Relaxed crystal structures

BeF2 (P6222), relaxed in r2SCAN:
{"group": "P6_222", "cell": {"a": 4.862, "c": 5.329}, "sites": [["Be", "3c", 0.5, 0, 0], ["F", "6j", 0.2093, 0.4186, 0.5]]}

BeF2 (P4122), relaxed in r2SCAN:
{"group": "P4_122", "cell": {"a": 5.806, "c": 4.53}, "sites": [["Be", "4a", 0, 0.3471, 0], ["F", "4c", 0.8046, 0.8046, 0.375], ["F", "4b", 0.5, 0.9022, 0]]}

BeF2 (P61), relaxed in r2SCAN:
{"group": "P6_1", "cell": {"a": 7.606, "c": 4.679}, "sites": [["Be", "6a", 0.3832, 0.9945, 0], ["F", "6a", 0.3626, 0.1701, 0.1273], ["F", "6a", 0.507, 0.9394, 0.208]]}

BeF2 (P63/mmc), relaxed in r2SCAN:
{"group": "P6_3/mmc", "cell": {"a": 5.039, "c": 8.225}, "sites": [["Be", "4f", "1/3", "2/3", 0.0624], ["F", "2c", "1/3", "2/3", 0.25], ["F", "6g", 0.5, 0, 0]]}

BeF2 (C2/c), relaxed in r2SCAN:
{"group": "I2/a", "cell": {"a": 8.236, "b": 4.626, "c": 10.195, "beta": 90.07}, "sites": [["Be", "4e", 0.25, 0.9581, 0], ["Be", "8f", 0.0165, 0.2609, 0.1665], ["F", "8f", 0.9677, 0.078, 0.288], ["F", "8f", 0.1799, 0.1526, 0.1102], ["F", "8f", 0.8845, 0.2356, 0.0591]]}

BeF2 (P6322), relaxed in r2SCAN:
{"group": "P6_322", "cell": {"a": 4.755, "c": 8.251}, "sites": [["Be", "4f", "1/3", "2/3", 0.0632], ["F", "2c", "1/3", "2/3", 0.25], ["F", "6g", 0.3977, 0, 0]]}
